Relaxed surfaces of Te3Mg4Mn5O18 (P-1)

Miller indices refer to the conventional cell with roughly a = 8.7 Å, b = 8.7 Å, c = 10.5 Å, alpha = 90.0°, beta = 89.8°, gamma = 119.9°. A slab's termination, or an adsorbate's site, needn't be the most stable one. Unless it was free, the lattice is the bulk crystal's, which may come from another functional.

A (01-1) slab (16 Mg, 20 Mn, 72 O and 12 Te atoms), relaxed in r2SCAN with the first 45 atoms held:
120
Lattice="8.7166 0 0 4.3093 12.9827 0 0 0 26.0177" pbc="T T F"
Te 8.692 4.269 10.843
Te 4.36 8.608 10.808
Te 8.617 12.912 10.879
O 0.952 2.662 11.225
Mg 2.997 3.4 11.222
O 5.38 7.023 11.17
Mg 7.361 7.719 11.224
Mn 11.695 12.061 11.221
O 5.924 0.906 11.302
O 10.356 5.174 11.256
O 5.952 9.588 11.262
O 9.638 11.321 11.328
O 4.866 4.138 12.076
O 9.222 8.358 12.077
O 4.935 12.741 12.098
Mn 6.458 2.59 12.387
Mn 10.821 6.881 12.364
Mg 6.444 11.228 12.358
O 3.729 8.537 12.636
O 8.101 4.256 12.683
O 8.016 12.787 12.707
O 2.832 3.138 13.311
O 7.189 7.421 13.376
O 11.501 11.806 13.383
Mn 9.51 2.884 13.612
Mn 5.14 7.21 13.627
O 7.758 10.203 13.597
Mg 9.452 11.51 13.599
O 7.793 1.539 13.65
O 3.375 5.899 13.712
Te 4.306 4.225 13.915
Te 8.668 8.538 13.919
Te 4.313 12.851 13.922
O 5.244 11.176 14.125
Mn 3.517 1.209 14.226
O 5.234 2.554 14.187
Mg 7.884 5.566 14.239
O 9.577 6.873 14.24
Mn 3.479 9.866 14.211
O 1.478 0.955 14.527
O 5.834 5.27 14.455
O 10.146 9.655 14.462
O 9.32 4.288 15.131
O 4.89 8.539 15.201
O 9.235 12.819 15.155
O 7.132 7.293 7.31
O 11.447 11.864 7.414
O 2.829 3.028 7.486
O 3.616 6.056 7.488
Te 8.72 8.674 7.587
O 7.864 10.509 7.561
Te 4.375 12.899 7.61
O 7.852 1.903 7.727
Te 4.484 4.263 7.655
Mn 5.231 7.168 7.742
Mn 9.537 11.526 7.659
Mg 9.639 2.796 7.957
Mn 7.872 5.916 8.347
O 9.461 6.845 8.284
O 5.101 11.303 8.344
Mn 3.533 1.539 8.415
O 5.189 2.418 8.435
O 10.298 9.636 8.396
Mg 3.467 10.211 8.43
O 1.694 1.034 8.534
O 6.068 5.275 8.515
O 9.091 4.361 8.945
O 4.829 8.728 8.93
O 4.71 0.002 8.987
Mn 6.766 1.628 9.204
Mn 2.364 6.032 9.158
Mg 6.64 10.38 9.214
O 3.833 4.46 9.519
O 8.021 8.786 9.46
O 8.113 0.289 9.567
O 2.751 7.62 10.412
Mn 9.927 9.402 10.434
Mg 1.302 0.75 10.499
O 7.062 3.301 10.464
Mg 5.642 5.095 10.484
O 7.7 5.877 10.538
O 12.029 10.2 10.472
O 7.022 11.939 10.48
O 3.305 1.54 10.593
Mn 6.501 1.394 15.384
Mg 2.153 5.763 15.407
Mn 6.437 10.073 15.396
O 3.652 4.313 15.718
O 8.038 8.705 15.743
O 12.418 12.938 15.749
O 7.19 3.088 16.298
O 2.811 7.307 16.412
O 7.096 11.729 16.367
Mg 1.294 0.623 16.628
O 3.307 1.291 16.645
O 7.748 5.7 16.589
Mg 9.93 9.36 16.633
Mn 5.596 4.971 16.676
O 11.94 9.905 16.677
Te 8.75 4.033 16.992
Te 8.642 12.701 17.025
Te 4.287 8.357 17.082
O 1.117 2.516 17.218
O 5.642 6.962 17.22
Mg 3.069 3.176 17.275
Mn 7.51 7.48 17.289
O 9.848 11.264 17.277
Mg 11.836 11.776 17.283
O 5.859 0.879 17.579
O 10.3 5.043 17.551
O 5.827 9.518 17.617
O 9.098 7.966 17.96
O 4.87 3.629 18.067
O 4.882 12.287 18.062
Mn 6.345 2.632 18.167
Mg 10.703 6.891 18.212
Mn 6.31 11.248 18.259
O 7.756 3.8 18.642
O 7.748 12.385 18.713
O 3.549 8.015 18.758

A (101) slab (16 Mg, 20 Mn, 72 O and 12 Te atoms, net moment 2 μB), relaxed in r2SCAN with the first 45 atoms held:
120
Lattice="8.7511 0 0 4.33 12.9271 0 0 0 25.9436" pbc="T T F"
O 0.597 0.082 10.836
O 9.359 8.666 10.843
O 4.909 4.43 10.89
O 5.403 1.453 11.573
Mn 7.455 0.728 11.696
O 1.714 3.253 11.722
Mg 3.044 5.057 11.721
O 9.789 5.793 11.655
O 5.958 7.546 11.707
Mn 7.417 9.37 11.737
O 5.326 10.088 11.679
O 10.328 11.801 11.672
Te 8.817 4.188 12.08
Te 4.322 8.494 12.124
Te 8.735 12.805 12.102
O 2.811 0.882 12.532
O 7.814 2.594 12.524
Mn 5.723 3.312 12.467
O 7.181 5.136 12.496
O 3.351 6.889 12.548
Mg 10.096 7.625 12.482
O 11.426 9.429 12.481
Mn 5.684 11.954 12.508
O 7.737 11.23 12.631
O 8.23 8.253 13.313
O 3.781 4.016 13.361
O 12.542 12.6 13.368
Mg 2.275 2.521 13.63
Mn 6.625 6.782 13.632
Mn 10.977 11.103 13.628
O 9.433 4.135 13.921
O 9.333 12.83 13.924
O 4.874 8.499 13.962
O 5.878 3.027 14.638
O 10.295 7.422 14.616
O 5.896 11.69 14.724
Mg 7.938 11.439 14.845
O 0.952 1.497 14.87
Mn 7.957 2.813 14.851
O 5.321 5.825 14.932
Mg 3.572 7.122 14.867
O 9.621 10.166 14.89
Te 4.399 4.146 15.178
Te 8.76 8.46 15.154
Te 4.369 12.758 15.202
O 7.981 8.479 7.295
O 12.141 12.683 7.325
O 3.418 4.119 7.37
Mg 6.434 7.349 7.791
Mn 2.013 3.009 7.916
O 9.349 4.086 7.881
O 9.296 12.668 7.916
O 4.707 8.3 7.953
Mn 10.735 11.606 7.957
O 5.851 11.755 8.531
O 0.905 1.606 8.623
O 5.893 3.133 8.606
O 5.225 5.907 8.613
O 10.335 7.415 8.584
Mg 7.908 2.927 8.801
Mn 3.619 7.129 8.808
O 9.71 10.233 8.799
Mg 7.861 11.519 8.821
Te 4.4 4.196 9.011
Te 8.803 8.505 8.97
Te 4.36 12.828 8.964
Mg 5.217 1.208 9.289
O 3.443 2.507 9.309
Mg 9.571 5.572 9.261
O 7.829 6.823 9.287
Mn 5.159 9.829 9.259
O 12.134 11.162 9.361
O 7.306 1.048 9.57
O 2.921 5.402 9.637
O 7.285 9.637 9.595
O 8.217 4.211 10.273
O 3.67 8.512 10.311
O 8.082 12.813 10.308
Mn 2.155 1.52 10.628
Mn 6.552 5.882 10.611
Mg 10.853 10.105 10.621
O 3.462 2.47 15.419
Mg 5.188 1.104 15.531
Mn 9.545 5.421 15.52
O 7.83 6.786 15.481
Mg 5.196 9.747 15.516
O 12.219 11.058 15.456
O 2.887 5.28 15.569
O 7.249 9.533 15.617
O 7.252 0.895 15.655
O 4.479 8.049 16.51
O 8.775 12.321 16.532
O 8.971 3.591 16.597
Mn 1.955 2.121 16.835
Mg 6.29 6.365 16.804
Mn 10.647 10.726 16.826
O 9.209 8.568 17.038
O 0.384 0.008 17.097
O 4.697 4.425 17.109
O 5.399 1.6 17.526
O 5.39 10.27 17.524
O 9.951 5.899 17.619
Mg 7.382 0.817 17.727
Mn 2.942 5.093 17.768
Mn 10.589 7.645 17.937
Mn 7.51 9.387 17.871
O 2.626 0.656 18.047
O 7.098 4.937 17.951
Mn 6.113 11.963 17.969
Mg 5.959 3.335 18.121
O 11.403 9.266 18.069
O 6.414 7.756 18.202
O 2.259 3.51 18.25
O 10.737 12.126 18.262
Te 4.612 8.579 18.383
Te 8.91 12.907 18.409
Te 8.748 4.1 18.462
O 3.388 6.805 18.57
O 7.696 2.482 18.723
O 7.618 11.176 18.708

A (1-10) slab (16 Mg, 20 Mn, 72 O and 12 Te atoms), relaxed in r2SCAN with the first 58 atoms held:
120
Lattice="8.7514 0 0 0.0376 10.5227 0 0 0 30.0286" pbc="T T F"
Te 0 0 11.386
Te 0.019 5.261 11.386
O 1.524 1.162 11.555
O 1.589 6.341 11.606
Mg 2.166 8.282 11.678
Mg 3.571 1.268 11.896
Mn 5.714 5.763 12.197
O 3.791 9.821 12.365
O 3.75 4.737 12.539
O 7.824 1.229 12.553
O 7.766 6.333 12.641
O 5.454 7.792 12.558
O 5.273 2.344 12.654
O 0.588 9.304 12.779
O 0.678 4.292 12.929
Mg 7.445 8.307 13.069
Mn 0.821 2.26 13.39
Mg 2.231 5.751 13.598
O 2.838 7.693 13.579
O 2.9 2.267 13.661
Te 4.357 3.506 13.894
Te 4.406 8.766 13.851
O 5.859 4.701 14.097
O 6.037 9.793 14.087
Mn 6.519 1.284 14.199
Mn 7.945 4.815 14.438
Mn 1.325 9.286 14.719
O 8.118 2.816 14.96
O 8.164 8.2 15.02
O 3.387 4.658 15.093
O 0.98 0.765 15.176
O 0.992 5.89 15.238
O 3.399 9.783 15.154
O 4.967 2.347 15.31
O 5.012 7.731 15.37
Mn 3.054 1.261 15.612
Mn 5.185 5.733 15.893
Mn 6.611 9.263 16.132
O 7.093 0.755 16.243
O 7.272 5.846 16.233
Te 8.773 7.041 16.437
Te 8.725 1.782 16.479
Mg 2.148 4.797 16.733
O 1.479 8.281 16.67
O 1.541 2.855 16.751
Mn 3.558 8.287 16.941
Mg 5.685 2.241 17.262
O 3.701 6.256 17.401
O 3.791 1.244 17.552
O 5.365 4.215 17.689
O 7.857 8.203 17.676
O 7.676 2.755 17.772
O 0.629 5.811 17.792
O 5.306 9.319 17.777
O 0.588 0.727 17.966
Mn 7.417 4.785 18.134
Mg 0.808 9.28 18.435
Mg 2.213 2.266 18.653
Mn 5.653 9.289 7.414
O 5.434 0.739 7.515
O 3.97 8.22 7.504
O 5.724 5.928 7.82
O 0.764 7.888 8.104
O 7.554 9.814 8.053
Mn 6.949 0.993 8.571
O 3.021 5.725 8.649
Mn 1.129 6.071 8.584
Mn 2.286 9.226 8.567
O 2.526 0.792 8.669
Te 4.165 1.864 8.753
Te 4.517 6.923 8.838
O 6.317 2.736 9.085
Mn 7.972 8.269 9.074
Mg 6.496 4.761 9.253
O 5.959 8.199 9.287
O 8.13 6.26 9.785
O 8.274 1.268 9.946
Mg 1.407 2.18 9.861
O 0.98 4.199 10.059
O 3.527 8.103 10.093
O 4.979 0.739 10.176
O 5.003 5.701 10.295
O 0.976 9.317 10.259
O 3.311 2.714 10.375
Mn 3.11 4.733 10.577
Mg 5.193 9.239 10.86
Mg 6.61 2.292 11.115
O 7.192 4.207 11.191
O 7.232 9.45 11.235
O 2.834 9.39 18.696
O 2.857 4.183 18.815
Te 4.349 0.01 18.942
Te 4.384 5.327 18.931
O 5.842 1.197 19.102
O 5.936 6.379 19.151
Mg 7.916 1.315 19.441
Mg 6.489 8.339 19.351
Mn 1.106 5.884 19.832
O 8.093 9.85 19.932
O 8.149 4.677 20.039
O 3.404 1.243 20.097
O 0.871 2.374 20.146
O 3.321 6.291 20.302
O 1.112 7.889 20.317
O 4.861 9.337 20.349
O 5.022 4.41 20.59
Mg 2.985 8.562 20.573
Mn 5.24 2.307 20.983
O 7.222 2.21 21.104
Mg 6.791 5.691 21.107
O 7.325 7.588 21.067
Mn 3.224 4.473 21.392
Te 8.653 3.409 21.532
Te 8.706 8.92 21.469
O 1.801 10.047 21.507
Mn 2.148 1.398 21.605
O 1.438 4.72 21.614
O 3.452 2.809 22.024
O 7.578 4.513 22.563
O 0.804 2.161 22.682

A (-111) slab (16 Mg, 20 Mn, 72 O and 12 Te atoms, net moment 2 μB), relaxed in r2SCAN with the first 45 atoms held:
120
Lattice="8.7514 0 0 -4.3725 12.9762 0 0 0 25.9132" pbc="T T F"
Te 4.368 0.008 10.726
Te -0.027 4.415 10.801
Te 4.36 8.7 10.764
Mn 1.288 0.936 11.128
Mn 1.304 9.58 11.131
O -1.572 11.953 11.13
O 3.361 1.594 11.193
O 7.093 3.443 11.207
Mg 5.685 5.244 11.169
O 2.79 7.693 11.213
O 3.356 10.302 11.16
O -1.075 5.96 11.285
O 8.126 0.229 12.006
O 3.791 4.603 11.986
O -0.66 8.944 12.006
Mn 6.573 1.741 12.29
Mg 2.213 6.075 12.286
Mg -2.179 10.386 12.276
O 4.975 0.052 12.563
O 0.588 4.424 12.624
O 5.019 8.81 12.583
O 1.441 1.255 13.3
O 5.866 5.466 13.289
O 1.449 9.824 13.294
Mn 3.52 1.419 13.516
Mg -0.839 5.751 13.504
O 0.863 7.068 13.494
Mn 3.535 10.114 13.504
O -3.419 11.454 13.528
O 5.268 2.744 13.595
Te -0.016 0.112 13.832
Te 4.341 4.423 13.828
Te -0.053 8.734 13.824
O 3.414 6.102 14.062
Mn 5.163 7.427 14.141
O -1.023 10.368 14.128
O 7.819 1.778 14.163
Mg 0.77 3.095 14.152
Mn 0.775 11.708 14.153
O 2.817 3.38 14.367
O -1.51 7.591 14.357
O 2.861 11.998 14.363
O -0.656 4.422 15.033
O 3.663 0.036 15.073
O 3.708 8.794 15.093
O 1.603 9.886 7.224
O 1.54 1.34 7.34
O 5.943 5.586 7.427
O 5.016 2.509 7.457
Te 4.235 4.339 7.534
Te -0.005 8.839 7.509
O -3.57 11.154 7.483
Te 4.315 12.973 7.537
O 0.613 6.585 7.632
Mn 3.503 10.137 7.592
Mg 3.381 1.535 7.827
Mn -1.019 5.96 7.951
O 7.963 1.86 8.201
Mn 0.762 2.799 8.218
O 3.534 6.175 8.22
O -0.8 10.437 8.155
Mn 5.118 7.073 8.285
O -1.781 7.67 8.303
Mg 0.86 11.505 8.304
O 2.612 3.407 8.364
O 2.745 12.032 8.356
O 3.88 0 8.863
O -0.462 4.357 8.859
O 3.957 8.603 8.861
Mn 6.325 2.6 9.1
Mg -2.349 11.249 9.134
Mg 1.944 6.904 9.156
O 4.889 4.185 9.419
O 0.598 8.475 9.373
O -3.791 12.807 9.43
O 1.064 11.439 10.347
Mg 3.09 12.223 10.348
O 5.986 0.998 10.354
O 0.968 2.823 10.39
Mn 3.078 3.547 10.412
O 1.531 5.449 10.442
O 5.365 7.078 10.438
Mn -1.309 7.901 10.367
O -2.798 9.693 10.364
Mg 6.494 2.869 15.298
Mn 2.176 7.164 15.347
Mg -2.228 11.5 15.331
O 4.954 4.278 15.625
O 0.54 8.595 15.64
O -3.714 12.908 15.623
O 5.815 1.266 16.268
O 1.573 5.431 16.258
O -2.754 9.732 16.279
O 0.876 2.942 16.501
Mg 3.032 3.708 16.481
O 5.23 7.235 16.55
Mn -1.327 8.181 16.489
O 0.894 11.617 16.577
Mn 2.999 12.387 16.583
Te 4.267 0.261 16.942
Te -0.103 4.617 16.898
O 3.037 1.77 17.04
O -1.275 6.179 17.004
Te 4.276 8.927 16.989
O 3.161 10.45 17.132
Mn 1.185 1.178 17.198
Mn 5.613 5.484 17.215
Mg 1.233 9.713 17.197
O 6.974 3.68 17.388
O -1.734 12.208 17.44
O 2.642 7.934 17.457
O 8.298 0.808 17.862
O 4.009 4.982 17.894
O -0.616 9.106 17.864
Mg 6.599 1.781 18.077
Mg -2.111 10.35 18.144
Mn 2.335 6.023 18.2
O 5.045 0.601 18.608
O 0.663 4.873 18.586
O 5.088 9.192 18.64

A (010) slab (16 Mg, 20 Mn, 72 O and 12 Te atoms, net moment 2 μB), relaxed in r2SCAN with the first 58 atoms held:
120
Lattice="8.7166 0 0 -0.0487 10.5227 0 0 0 30.091" pbc="T T F"
Mn 2.205 2.242 11.387
Mn 0.782 9.263 11.633
Mg 7.355 4.767 11.909
O 0.581 0.739 12.134
O 0.508 5.864 12.171
O 5.311 4.169 12.342
O 5.219 9.349 12.328
O 7.647 2.824 12.439
O 3.804 1.212 12.483
O 7.733 8.25 12.469
O 3.743 6.315 12.593
Mg 5.665 2.228 12.801
Mg 3.526 8.287 13.09
Mn 2.1 4.791 13.328
O 1.566 2.79 13.432
O 1.476 8.174 13.439
Te 8.664 7.01 13.612
Te 8.667 1.75 13.659
O 7.191 5.775 13.757
O 7.075 0.69 13.863
Mg 6.534 9.241 13.932
Mn 5.152 5.745 14.149
Mn 3.028 1.259 14.434
O 4.962 7.772 14.561
O 4.984 2.324 14.749
O 0.876 5.814 14.809
O 3.34 9.767 14.823
O 0.97 0.722 14.953
O 3.435 4.676 14.967
O 8.043 8.166 15.027
O 8.065 2.717 15.215
Mn 1.283 9.23 15.342
Mn 7.875 4.745 15.627
Mg 6.493 1.248 15.844
O 5.952 9.799 15.913
O 5.837 4.714 16.019
Te 4.36 8.739 16.117
Te 4.363 3.479 16.164
O 2.834 2.316 16.337
O 2.744 7.7 16.344
Mn 2.21 5.699 16.448
Mg 0.784 2.202 16.686
Mg 7.362 8.261 16.975
O 0.568 4.174 17.183
O 5.294 2.239 17.308
O 5.38 7.665 17.338
O 0.506 9.278 17.293
O 7.808 1.141 17.449
O 7.717 6.32 17.434
O 3.803 4.625 17.606
O 3.729 9.75 17.642
Mg 5.672 5.722 17.867
Mn 3.528 1.226 18.143
Mn 2.105 8.247 18.39
O 1.479 1.202 18.47
O 1.64 6.214 18.488
Te -0.024 5.239 18.682
Te -0.048 10.5 18.682
O 0.671 2.323 7.17
O 7.547 4.77 7.627
O 3.556 2.796 7.942
Mg 2.101 1.332 8.32
Te 0.112 8.754 8.446
Te 8.639 3.39 8.459
O 1.463 4.676 8.48
O 1.799 9.801 8.458
Mn 3.281 4.411 8.559
O 7.119 2.299 8.85
O 7.178 7.471 8.862
Mn 6.825 5.656 9.067
Mg 5.156 2.275 9.155
O 4.997 4.282 9.529
Mg 2.981 8.404 9.485
O 1.097 7.607 9.606
O 3.396 6.28 9.731
O 4.815 9.298 9.702
O 0.889 2.274 9.774
O 3.471 1.172 9.905
O 8.119 9.693 9.973
O 8.149 4.583 10.065
Mg 1.21 5.704 10.238
Mn 7.887 1.225 10.511
Mn 6.476 8.345 10.643
O 5.847 1.203 10.925
O 6.047 6.224 10.862
Te 4.363 5.29 11.106
Te 4.319 10.503 11.098
O 2.724 4.281 11.218
O 2.815 9.276 11.371
O 7.053 4.271 18.885
O 7.169 9.35 18.88
Mn 6.514 2.252 19.009
Mn 5.113 9.293 19.267
Mg 3.107 4.73 19.495
O 3.263 2.785 19.806
O 4.871 5.767 19.751
O 4.945 0.813 19.884
O 0.886 9.342 19.869
O 3.403 8.147 20.027
O 8.253 1.233 20.133
O 0.953 4.25 20.077
Mg 1.395 2.163 20.23
O 8.139 6.307 20.241
O 5.89 8.131 20.847
Mg 7.96 8.363 20.838
Mn 6.386 4.711 20.969
O 6.336 2.713 21.097
Mn 1.076 6.082 21.223
Te 4.409 6.95 21.248
O 2.528 0.716 21.381
Te 4.116 1.833 21.395
O 2.879 5.733 21.364
Mg 2.25 9.173 21.457
Mn 6.955 0.966 21.585
O 0.91 7.683 21.896
O 7.5 9.859 22.113
O 5.506 5.877 22.318
O 5.361 0.653 22.531
O 3.882 8.251 22.569
Mn 5.683 9.21 22.705

A (100) slab (16 Mg, 20 Mn, 72 O and 12 Te atoms, net moment 2 μB), relaxed in r2SCAN with the first 55 atoms held:
120
Lattice="8.7511 0 0 -0.0109 10.5228 0 0 0 30.0097" pbc="T T F"
Mg 3.608 5.794 11.582
Mg 5.766 1.318 11.896
O 3.924 7.738 12.091
O 3.9 2.313 12.203
O 7.929 5.844 12.312
O 5.448 9.871 12.296
O 7.772 0.759 12.38
O 5.291 4.787 12.364
O 0.568 8.318 12.473
O 0.544 2.892 12.585
Mg 7.454 9.312 12.78
Mg 0.861 4.837 13.094
Mn 2.296 1.306 13.322
O 2.903 4.704 13.338
O 2.841 9.829 13.363
Te 4.43 3.558 13.575
Te 4.476 8.817 13.579
O 5.965 2.401 13.745
O 6.124 7.849 13.836
Mn 6.573 5.821 13.885
Mg 7.993 2.304 14.125
Mn 1.382 8.333 14.405
O 8.217 4.247 14.653
O 8.191 9.427 14.719
O 3.517 2.4 14.819
O 1.062 6.302 14.767
O 0.991 1.29 14.936
O 3.473 7.784 14.872
O 5.007 4.759 14.971
O 5.092 9.851 15.104
Mn 3.114 5.786 15.291
Mn 5.263 1.344 15.603
Mg 6.685 8.371 15.811
O 7.341 1.296 15.901
O 7.221 6.399 15.879
Te 0.069 0.072 16.117
Te 0.064 5.333 16.117
O 1.538 9.371 16.333
Mg 2.194 2.295 16.423
O 1.658 4.267 16.356
Mn 3.616 9.322 16.632
Mn 5.765 4.881 16.944
O 3.787 0.815 17.13
O 3.872 5.908 17.264
O 7.888 9.377 17.299
O 5.406 2.882 17.363
O 5.362 8.266 17.416
O 0.688 1.239 17.516
O 7.817 4.365 17.468
O 0.662 6.419 17.581
Mn 7.497 2.333 17.83
Mg 0.886 8.362 18.11
O 2.755 2.817 18.399
Mn 2.306 4.845 18.35
O 2.914 8.265 18.489
O 3.681 9.246 7.214
O 5.573 1.053 7.47
O 0.825 9.872 7.921
Mg 2.25 8.387 8.35
O 2.907 1.177 8.413
Te 4.491 10.392 8.417
Te 4.315 5.334 8.485
O 2.357 6.26 8.513
Mn 1.111 0.962 8.553
Mg 6.287 2.161 8.943
O 5.738 4.079 8.915
O 5.948 9.232 8.913
Mn 7.914 9.343 8.993
O 8.112 0.924 9.468
Mn 1.403 4.927 9.461
O 0.917 2.954 9.735
O 3.19 4.24 9.676
O 8.406 5.754 9.692
O 3.503 9.294 9.792
O 0.876 8.261 9.898
O 4.964 1.1 10.007
O 4.872 6.34 9.987
Mn 3.215 2.196 10.217
Mg 5.206 8.339 10.544
Mn 6.64 4.834 10.669
O 7.038 2.795 10.884
O 7.217 8.122 10.966
Te 8.698 1.884 11.1
Te 0.038 7.062 11.108
O 1.579 0.845 11.184
Mn 2.199 9.324 11.334
O 1.597 5.912 11.392
Te 4.451 7.093 18.649
Te 4.407 1.837 18.655
O 6.034 0.83 18.838
O 6.009 6.023 18.858
Mn 6.605 9.406 18.905
Mg 8.051 5.787 19.134
Mg 1.371 1.328 19.445
O 8.283 2.297 19.716
O 1.12 9.866 19.702
O 3.552 5.907 19.818
O 0.917 4.72 19.932
O 8.342 7.772 19.881
O 3.434 0.779 19.967
O 4.926 8.38 20.095
O 4.977 2.87 20.185
Mg 3.065 9.316 20.154
O 7.233 4.701 20.797
Mg 5.11 4.899 20.797
Mn 6.733 1.327 20.881
O 6.898 9.832 21.001
Te 0.033 3.492 21.178
O 1.521 2.328 21.304
Te 0.364 8.917 21.276
Mg 3.374 2.719 21.404
O 2.026 7.93 21.382
Mn 6.232 8.164 21.524
Mn 2.301 5.822 21.608
O 3.613 4.46 22.027
O 5.769 6.446 21.954
O 7.63 2.479 22.25
Mn 7.505 5.892 22.251
O 0.398 4.939 22.482
O 7.791 7.732 22.553

A (001) slab (16 Mg, 20 Mn, 72 O and 12 Te atoms), relaxed in r2SCAN with the first 42 atoms held:
120
Lattice="8.7511 0 0 -0.0694 15.1178 0 0 0 24.8427" pbc="T T F"
Te 8.72 4.983 10.687
Te 4.31 12.542 10.687
O 3.855 3.99 11.347
O 8.196 11.549 11.347
O 3.404 1.209 11.38
O 7.745 8.768 11.38
O 6.055 2.244 11.45
O 1.645 9.803 11.45
O 7.185 5.148 11.844
O 2.775 12.707 11.844
Mn 1.312 1.673 11.931
O 0.499 3.605 11.925
Mg 5.157 5.527 11.943
O 0.882 6.221 11.85
Mn 5.653 9.232 11.931
O 4.84 11.164 11.925
Mg 0.747 13.086 11.943
O 5.223 13.78 11.85
Mg 6.616 0.267 11.963
Mg 2.205 7.825 11.963
Te 4.407 2.497 12.42
Te -0.003 10.056 12.42
Mg 7.385 3.293 12.918
Mn 2.104 4.719 12.937
Mn 7.888 7.001 12.91
Mg 2.974 10.852 12.918
Mn 6.445 12.278 12.937
Mn 3.478 14.56 12.91
O 8.122 1.354 13.024
O 3.408 6.333 12.961
O 5.809 7.299 12.96
O 3.711 8.913 13.024
O 7.749 13.892 12.961
O 1.399 14.858 12.96
O 5.023 0.967 13.446
O 2.771 2.708 13.433
O 0.612 8.526 13.446
O 7.112 10.267 13.433
O 5.378 3.775 13.479
O 0.968 11.333 13.479
Te 4.33 7.509 14.185
Te 8.671 15.068 14.185
Te 8.626 10.074 7.142
O 1.499 14.665 7.809
O 8.278 1.526 7.918
O 3.291 6.216 7.949
O 3.742 9.096 7.941
O 5.986 7.27 7.951
O 7.073 10.327 8.141
O 7.535 13.771 8.064
O 0.434 8.595 8.165
O 0.82 11.247 8.263
O 2.783 2.647 8.527
Mn 6.423 5.35 8.589
Mn 1.438 6.666 8.618
Mn 2.089 12.98 8.649
Mg 0.857 2.82 8.735
O 5.457 3.709 8.667
Mg 5.081 10.434 8.68
Mn 5.741 14.442 8.702
O 5.002 1.113 8.77
Te -0.034 15.09 8.849
Te 4.32 7.523 8.877
Mn 3.194 1.066 9.237
Mn 6.377 2.286 9.274
Mg 3.629 4.288 9.294
O 8.178 6.35 9.429
Mn 7.327 8.253 9.409
Mn 2.122 9.739 9.413
O 3.379 11.386 9.426
Mg 7.834 12.175 9.434
O 7.918 3.663 9.535
O 1.499 4.758 9.546
O 5.808 12.21 9.54
O 3.759 13.974 9.504
O 1.228 1.121 9.928
O 5.343 8.868 9.944
O 7.271 0.381 10.04
O 4.909 6.111 10.043
O 2.694 7.784 9.988
O 0.501 13.56 9.999
O 3.231 11.314 14.847
O 7.714 3.75 14.861
O 8.309 6.546 14.927
O 5.836 12.144 14.904
O 3.686 14.073 14.893
O 1.631 4.714 14.96
Mn 5.229 0.329 15.434
O 7.297 0.26 15.421
O 0.987 1.101 15.397
Mn 2.194 2.757 15.444
Mg 5.781 4.28 15.426
O 4.955 6.123 15.361
O 2.818 7.668 15.379
O 5.24 8.724 15.375
O 0.505 13.672 15.35
Mn 0.697 8.287 15.62
Mn 6.752 10.29 15.648
Mg 1.144 11.568 15.558
Te 4.229 12.473 16.02
Mg 7.972 2.097 16.093
Te -0.012 4.991 16.055
Mg 6.645 7.176 16.07
Mg 3.468 9.647 16.082
Mg 2.154 14.612 16.122
O 7.73 8.788 16.172
O 1.525 9.718 16.248
O 8.004 11.437 16.248
Mn 2.887 5.8 16.321
Mn 7.208 13.197 16.26
O 5.969 2.272 16.619
O 3.895 3.921 16.636
O 3.429 1.259 16.667
O 7.032 5.318 16.843
O 0.484 3.369 16.937
O 2.606 12.859 16.923
O 5.361 13.81 16.874
O 4.749 10.93 16.97
O 1.061 6.161 17.09
Te 4.448 2.465 17.683
